Relaxed crystal structures

Sr3Co2O5Cl2 (I4/mmm), relaxed in r2SCAN+rVV10:
{"group": "I4/mmm", "cell": {"a": 3.905, "c": 23.58}, "sites": [["Sr", "2a", 0, 0, 0], ["Sr", "4e", 0, 0, 0.1558], ["Co", "4e", 0, 0, 0.4223], ["O", "2b", 0, 0, 0.5], ["O", "8g", 0, 0.5, 0.0883], ["Cl", "4e", 0, 0, 0.2955]]}

Sr3Mn2O7 (I4/mmm), relaxed in r2SCAN+rVV10:
{"group": "I4/mmm", "cell": {"a": 3.776, "c": 19.998}, "sites": [["Sr", "2a", 0, 0, 0], ["Sr", "4e", 0, 0, 0.1836], ["Mn", "4e", 0, 0, 0.4036], ["O", "2b", 0, 0, 0.5], ["O", "8g", 0, 0.5, 0.0956], ["O", "4e", 0, 0, 0.3085]]}

Sr3Tc2O7 (I4/mmm), relaxed in r2SCAN+rVV10:
{"group": "I4/mmm", "cell": {"a": 3.933, "c": 20.499}, "sites": [["Sr", "2a", 0, 0, 0], ["Sr", "4e", 0, 0, 0.1852], ["Tc", "4e", 0, 0, 0.4018], ["O", "2b", 0, 0, 0.5], ["O", "8g", 0, 0.5, 0.0972], ["O", "4e", 0, 0, 0.3035]]}

Sr3Re2O7 (I4/mmm), relaxed in r2SCAN+rVV10:
{"group": "I4/mmm", "cell": {"a": 3.943, "c": 20.575}, "sites": [["Sr", "2a", 0, 0, 0], ["Sr", "4e", 0, 0, 0.1858], ["Re", "4e", 0, 0, 0.4019], ["O", "2b", 0, 0, 0.5], ["O", "8g", 0, 0.5, 0.0972], ["O", "4e", 0, 0, 0.3032]]}

Ba3Re2O7 (I4/mmm), relaxed in r2SCAN+rVV10:
{"group": "I4/mmm", "cell": {"a": 4.019, "c": 21.459}, "sites": [["Ba", "2a", 0, 0, 0], ["Ba", "4e", 0, 0, 0.1853], ["Re", "4e", 0, 0, 0.4046], ["O", "2b", 0, 0, 0.5], ["O", "8g", 0, 0.5, 0.0952], ["O", "4e", 0, 0, 0.3099]]}

Rb3Mn2Cl7 (I4/mmm), relaxed in r2SCAN+rVV10:
{"group": "I4/mmm", "cell": {"a": 4.993, "c": 25.959}, "sites": [["Rb", "2a", 0, 0, 0], ["Rb", "4e", 0, 0, 0.1816], ["Mn", "4e", 0, 0, 0.4021], ["Cl", "2b", 0, 0, 0.5], ["Cl", "8g", 0, 0.5, 0.0945], ["Cl", "4e", 0, 0, 0.3064]]}

Rb3Ag2Cl7 (I4/mmm), relaxed in r2SCAN+rVV10:
{"group": "I4/mmm", "cell": {"a": 5.047, "c": 26.003}, "sites": [["Rb", "2a", 0, 0, 0], ["Rb", "4e", 0, 0, 0.1804], ["Ag", "4e", 0, 0, 0.4028], ["Cl", "2b", 0, 0, 0.5], ["Cl", "8g", 0, 0.5, 0.0934], ["Cl", "4e", 0, 0, 0.3046]]}

Ba3Os2O7 (I4/mmm), relaxed in r2SCAN+rVV10:
{"group": "I4/mmm", "cell": {"a": 4.028, "c": 21.213}, "sites": [["Ba", "2a", 0, 0, 0], ["Ba", "4e", 0, 0, 0.1843], ["Os", "4e", 0, 0, 0.4049], ["O", "2b", 0, 0, 0.5], ["O", "8g", 0, 0.5, 0.095], ["O", "4e", 0, 0, 0.3103]]}
